Relaxed crystal structures

BaSrCdTe3 (Pnma), relaxed in r2SCAN+rVV10:
{"group": "Pnma", "cell": {"a": 9.736, "b": 4.633, "c": 19.11}, "sites": [["Sr", "4c", 0.4336, 0.25, 0.718], ["Ba", "4c", 0.2586, 0.25, 0.4647], ["Cd", "4c", 0.3706, 0.25, 0.1368], ["Te", "4c", 0.3013, 0.25, 0.2791], ["Te", "4c", 0.1069, 0.25, 0.0785], ["Te", "4c", 0.9825, 0.25, 0.5978]]}

KYHgTe3 (Cmcm), relaxed in r2SCAN+rVV10:
{"group": "Cmcm", "cell": {"a": 4.441, "b": 15.475, "c": 11.697}, "sites": [["K", "4c", 0, 0.7578, 0.25], ["Y", "4a", 0, 0, 0], ["Hg", "4c", 0, 0.4597, 0.25], ["Te", "4c", 0, 0.0781, 0.25], ["Te", "8f", 0, 0.3644, 0.0481]]}

HgZnBeTe3 (Imm2), relaxed in r2SCAN+rVV10:
{"group": "Imm2", "cell": {"a": 4.256, "b": 4.264, "c": 18.594}, "sites": [["Be", "2a", 0, 0, 0], ["Hg", "2a", 0, 0, 0.3333], ["Zn", "2a", 0, 0, 0.6544], ["Te", "2b", 0, 0.5, 0.0708], ["Te", "2b", 0, 0.5, 0.4305], ["Te", "2b", 0, 0.5, 0.7359]]}
